Relaxed crystal structures

Ba2CoF6 (I4/mmm), relaxed in r2SCAN+U:
{"group": "I4/mmm", "cell": {"a": 4.116, "c": 16.069}, "sites": [["Ba", "4e", 0, 0, 0.3491], ["Co", "2a", 0, 0, 0], ["F", "4c", 0, 0.5, 0], ["F", "4d", 0, 0.5, 0.25], ["F", "4e", 0, 0, 0.1221]]}

AgCoF5 (P-1), relaxed in r2SCAN+U:
{"group": "P-1", "cell": {"a": 5.294, "b": 5.402, "c": 3.867, "alpha": 106.47, "beta": 114.24, "gamma": 74.61}, "sites": [["Co", "1a", 0, 0, 0], ["Ag", "1h", 0.5, 0.5, 0.5], ["F", "1b", 0, 0, 0.5], ["F", "2i", 0.252, 0.6634, 0.0094], ["F", "2i", 0.3054, 0.1704, 0.2356]]}

CsCoF5 (P4/m), relaxed in r2SCAN+U:
{"group": "P4/m", "cell": {"a": 5.657, "c": 3.749}, "sites": [["Co", "1a", 0, 0, 0], ["Cs", "1d", 0.5, 0.5, 0.5], ["F", "1b", 0, 0, 0.5], ["F", "4j", 0.2736, 0.1474, 0]]}
